Relaxed crystal structures

Ca3Al2Si3O12 (Ia-3d), relaxed in HSE06:
{"group": "Ia-3d", "cell": {"a": 11.849}, "sites": [["Ca", "24c", 0.125, 0, 0.25], ["Al", "16a", 0, 0, 0], ["Si", "24d", 0.375, 0, 0.25], ["O", "96h", 0.0382, 0.0447, 0.6513]]}

InGa2AlO6 (C2/c), relaxed in HSE06:
{"group": "C2/c", "cell": {"a": 9.44, "b": 8.988, "c": 5.244, "beta": 98.19}, "sites": [["In", "4e", 0, 0.0944, 0.25], ["Ga", "8f", 0.1839, 0.4078, 0.2953], ["Al", "4e", 0, 0.7225, 0.25], ["O", "8f", 0.1046, 0.2638, 0.0773], ["O", "8f", 0.1162, 0.1013, 0.6388], ["O", "8f", 0.1315, 0.4136, 0.6264]]}

InGa2AlO6 (Pna21), relaxed in HSE06:
{"group": "Pna2_1", "cell": {"a": 5.212, "b": 8.677, "c": 9.599}, "sites": [["Al", "4a", 0.6561, 0.8327, 0], ["Ga", "4a", 0.1381, 0.3493, 0.7831], ["Ga", "4a", 0.855, 0.6515, 0.7017], ["In", "4a", 0.6334, 0.4721, 0.993], ["O", "4a", 0.3351, 0.8328, 0.8932], ["O", "4a", 0.0221, 0.4793, 0.6302], ["O", "4a", 0.5302, 0.6798, 0.638], ["O", "4a", 0.4767, 0.6808, 0.101], ["O", "4a", 0.8126, 0.3177, 0.8567], ["O", "4a", 0.2791, 0.5079, 0.8926]]}

InGa2AlO6 (Pna21), relaxed in HSE06:
{"group": "Pna2_1", "cell": {"a": 5.051, "b": 8.838, "c": 9.546}, "sites": [["Al", "4a", 0.6911, 0.8322, 0], ["In", "4a", 0.1951, 0.358, 0.7812], ["Ga", "4a", 0.8239, 0.6546, 0.6972], ["Ga", "4a", 0.6773, 0.4748, 0.9969], ["O", "4a", 0.3636, 0.8348, 0.8934], ["O", "4a", 0.0053, 0.4914, 0.6178], ["O", "4a", 0.4794, 0.6649, 0.6375], ["O", "4a", 0.5204, 0.6843, 0.1095], ["O", "4a", 0.8227, 0.3417, 0.8707], ["O", "4a", 0.3573, 0.5191, 0.9078]]}

Sr2AlNbO6 (Fm-3m), relaxed in HSE06:
{"group": "Fm-3m", "cell": {"a": 7.771}, "sites": [["Sr", "8c", 0.25, 0.25, 0.25], ["Al", "4a", 0, 0, 0], ["Nb", "4b", 0.5, 0.5, 0.5], ["O", "24e", 0.2463, 0, 0]]}

Y3Al5O12 (Ia-3d), relaxed in HSE06:
{"group": "Ia-3d", "cell": {"a": 11.995}, "sites": [["Y", "24c", 0.125, 0, 0.25], ["Al", "16a", 0, 0, 0], ["Al", "24d", 0.375, 0, 0.25], ["O", "96h", 0.0304, 0.0503, 0.6491]]}

Y3AlO6 (Cmc21), relaxed in HSE06:
{"group": "Cmc2_1", "cell": {"a": 8.806, "b": 11.045, "c": 5.341}, "sites": [["Y", "4a", 0, 0.1029, 0], ["Y", "8b", 0.1929, 0.3939, 0.0449], ["Al", "4a", 0, 0.3056, 0.5827], ["O", "4a", 0, 0.2872, 0.2544], ["O", "4a", 0, 0.4542, 0.7101], ["O", "8b", 0.1529, 0.2375, 0.7464], ["O", "8b", 0.1605, 0.0157, 0.2739]]}

Y3AlO6 (R-3), relaxed in HSE06:
{"group": "R-3", "cell": {"a": 9.221, "c": 10.574}, "sites": [["Y", "18f", 0.0421, 0.2679, 0.2026], ["Al", "3a", 0, 0, 0], ["Al", "3b", 0, 0, 0.5], ["O", "18f", 0.0288, 0.1963, 0.4035], ["O", "18f", 0.181, 0.1537, 0.1094]]}
